Relaxed structures from a DFT study of these cases:
- the sublimation Al2(C7H8NO)2(Me)4(s) → Al2(C7H8NO)2(Me)4(g) (C7H8NO has SMILES CC([O-])c1ccccn1); molecular crystal, 2 formula units per primitive cell, hypothetical packing copied from the Ga analogue
- the sublimation 1/2 Al2(C7H8NO)2(Me)4(s) → AlC9H14NO(g) (C7H8NO has SMILES CC([O-])c1ccccn1); molecular crystal, 2 formula units per primitive cell, hypothetical packing copied from the Ga analogue
- solid Al2(C7H8NO)2(Me)4 (C7H8NO has SMILES CC([O-])c1ccccn1); molecular crystal, 2 formula units per primitive cell, hypothetical packing copied from the Ga analogue
- gaseous Al2(C7H8NO)2(Me)4 (C7H8NO has SMILES CC([O-])c1ccccn1); 2 formula units per primitive cell, hypothetical packing copied from the Ga analogue
- gaseous AlC9H14NO, the monomer of Al2(C7H8NO)2(Me)4 (C7H8NO has SMILES CC([O-])c1ccccn1); 2 formula units per primitive cell, hypothetical packing copied from the Ga analogue

They can include metastable forms, forms that only their symmetry keeps from distorting, and reference structures, such as a clean host or a free molecule. Many lattices were held, and may come from another functional.

The crystal (AlC9H14NO), relaxed in rev-vdW-DF2 with the lattice free:
{"group": "P2/c", "cell": {"a": 8.004, "b": 8.436, "c": 15.347, "beta": 113.03}, "sites": [["Al", "4g", 0.3234, 0.2219, 0.6616], ["C", "4g", 0.1488, 0.4023, 0.6422], ["C", "4g", 0.2163, 0.3004, 0.4461], ["C", "4g", 0.2275, 0.0006, 0.6332], ["C", "4g", 0.2509, 0.3433, 0.3673], ["C", "4g", 0.2548, 0.0719, 0.8704], ["C", "4g", 0.3366, 0.2335, 0.8648], ["C", "4g", 0.4302, 0.3198, 0.0372], ["C", "4g", 0.4309, 0.3543, 0.3761], ["C", "4g", 0.4758, 0.2777, 0.9613], ["H", "4g", 0.042, 0.4075, 0.5698], ["H", "4g", 0.0775, 0.3937, 0.6909], ["H", "4g", 0.0776, 0.2903, 0.4426], ["H", "4g", 0.1245, 0.0282, 0.162], ["H", "4g", 0.139, 0.3688, 0.3002], ["H", "4g", 0.1532, 0.0385, 0.8006], ["H", "4g", 0.165, 0.0252, 0.0566], ["H", "4g", 0.1889, 0.0743, 0.9213], ["H", "4g", 0.2166, 0.4804, 0.1552], ["H", "4g", 0.2278, 0.3242, 0.8426], ["H", "4g", 0.2877, 0.3263, 0.0276], ["H", "4g", 0.3401, 0.0848, 0.1652], ["H", "4g", 0.3629, 0.0183, 0.3928], ["H", "4g", 0.4618, 0.3907, 0.3157], ["N", "4g", 0.3508, 0.2694, 0.5305], ["O", "4g", 0.4237, 0.2316, 0.8005]]}

A free molecule (2 Al, 18 C, 28 H, 2 N and 2 O atoms), relaxed in rev-vdW-DF2:
52
pbc="F F F"
H 2.706 -5.142 3.244
H -4.15 3.44 -3.903
H 3.662 -5.178 0.915
H -5.22 3.341 -1.626
H 1.244 -3.22 3.92
H -1.832 2.528 -4.188
H 3.077 -3.298 -0.646
H -3.928 2.294 0.257
H 1.47 -0.682 4.266
H 0.702 0.751 3.522
H 2.279 0.171 2.916
H 0.542 3.053 -3.348
H 1.757 2.148 -2.399
H 0.655 3.288 -1.576
H -0.39 -1.356 2.717
H -0.186 0.677 -2.98
H -0.493 -2.525 -1.347
H 1.077 -2.875 -2.086
H 0.052 -1.599 -2.752
H 3.149 0.987 -0.312
H 3.837 -0.608 -0.666
H 3.117 0.35 -1.965
H -3.59 -0.088 0.939
H -2.43 -1.204 1.667
H -2.651 -1.182 -0.088
H 0.061 2.797 1.777
H -1.091 2.039 2.889
H -1.669 3.164 1.655
C 2.488 -4.337 2.541
C -3.616 3.007 -3.055
C 3.019 -4.363 1.248
C -4.216 2.952 -1.794
C 1.676 -3.273 2.918
C -2.33 2.501 -3.217
C 2.702 -3.327 0.38
C -3.507 2.377 -0.748
C 1.411 -2.262 1.99
C -1.679 1.947 -2.112
N 1.911 -2.303 0.745
N -2.268 1.882 -0.908
O 0.366 -0.333 1.092
O -0.003 0.761 -0.926
C 1.305 -0.144 3.32
C 0.735 2.549 -2.389
C 0.584 -1.031 2.296
C -0.264 1.409 -2.149
C 0.396 -2.051 -1.804
C 2.994 0.065 -0.904
C -2.587 -0.531 0.805
C -0.948 2.348 1.838
Al 1.207 -0.735 -0.54
Al -1.134 0.821 0.573

A free molecule (1 Al, 9 C, 14 H, 1 N and 1 O atoms), relaxed in rev-vdW-DF2:
26
pbc="F F F"
H -0.332 -3.833 1.776
H -0.565 -3.903 -0.729
H -0.052 -1.616 2.906
H -0.516 -1.735 -1.994
H 1.502 0.314 3.165
H 1.504 2.042 2.705
H 2.224 0.833 1.607
H -0.751 1.033 2.371
H -2.829 1.357 -1.273
H -2.116 0.966 -2.855
H -2.105 2.631 -2.268
H 2.298 1.083 -1.675
H 1.313 0.789 -3.125
H 1.57 2.438 -2.552
O -0.074 1.837 0.594
C -0.309 -2.912 1.191
C -0.439 -2.958 -0.201
C -0.152 -1.683 1.821
C -0.413 -1.766 -0.907
C -0.127 -0.517 1.051
N -0.263 -0.576 -0.29
C 1.407 1.017 2.322
C 0.051 0.89 1.608
C -1.985 1.581 -1.947
C 1.389 1.404 -2.211
Al -0.232 1.283 -1.089
